Relaxed crystal structures

CsAsF6 (R-3), relaxed in HSE06:
{"group": "R-3", "cell": {"a": 7.968, "c": 8.11}, "sites": [["Cs", "3a", 0, 0, 0], ["As", "3b", 0, 0, 0.5], ["F", "18f", 0.0811, 0.2031, 0.6245]]}

CsBF4 (P4/nbm), relaxed in HSE06:
{"group": "P4/nbm", "origin": 2, "cell": {"a": 6.835, "c": 4.801}, "sites": [["Cs", "2b", 0.25, 0.25, 0.5], ["B", "2c", 0.75, 0.25, 0], ["F", "8m", 0.868, 0.132, 0.1688]]}

CsBe2F5 (P31m), relaxed in HSE06:
{"group": "P31m", "cell": {"a": 5.032, "c": 5.775}, "sites": [["Cs", "1a", 0, 0, 0.597], ["Be", "2b", "1/3", "2/3", 0.1263], ["F", "2b", "1/3", "2/3", 0.3812], ["F", "3c", 0.4761, 0, 0.0189]]}

CsLu2F7 (Cmmm), relaxed in HSE06:
{"group": "Cmmm", "cell": {"a": 6.916, "b": 11.483, "c": 4.331}, "sites": [["Cs", "2c", 0.5, 0, 0.5], ["Lu", "4i", 0, 0.1908, 0], ["F", "2a", 0, 0, 0], ["F", "4j", 0, 0.1976, 0.5], ["F", "8p", 0.311, 0.1505, 0]]}

CsY2F7 (Cmmm), relaxed in HSE06:
{"group": "Cmmm", "cell": {"a": 7.017, "b": 11.614, "c": 4.392}, "sites": [["Cs", "2c", 0.5, 0, 0.5], ["Y", "4i", 0, 0.191, 0], ["F", "2a", 0, 0, 0], ["F", "4j", 0, 0.1983, 0.5], ["F", "8p", 0.311, 0.15, 0]]}

CsBF4 (P4/nmm), relaxed in HSE06:
{"group": "P4/nmm", "origin": 2, "cell": {"a": 6.788, "c": 4.636}, "sites": [["Cs", "2c", 0.25, 0.25, 0.6504], ["B", "2a", 0.75, 0.25, 0], ["F", "8i", 0.25, 0.5815, 0.1734]]}

CsBF4 (P4/n), relaxed in HSE06:
{"group": "P4/n", "origin": 2, "cell": {"a": 6.758, "c": 4.655}, "sites": [["Cs", "2c", 0.25, 0.25, 0.3662], ["B", "2a", 0.25, 0.75, 0], ["F", "8g", 0.0941, 0.6835, 0.1726]]}

CsBF4 (P63mc), relaxed in HSE06:
{"group": "P6_3mc", "cell": {"a": 5.381, "c": 9.677}, "sites": [["Cs", "2a", 0, 0, 0.268], ["B", "2b", "1/3", "2/3", -0.0032], ["F", "2b", "1/3", "2/3", 0.1419], ["F", "6c", 0.4744, 0.5256, -0.0515]]}

CsAlF4 (P4/mmm), relaxed in HSE06:
{"group": "P4/mmm", "cell": {"a": 3.728, "c": 6.592}, "sites": [["Cs", "1d", 0.5, 0.5, 0.5], ["Al", "1a", 0, 0, 0], ["F", "2f", 0, 0.5, 0], ["F", "2g", 0, 0, 0.2664]]}
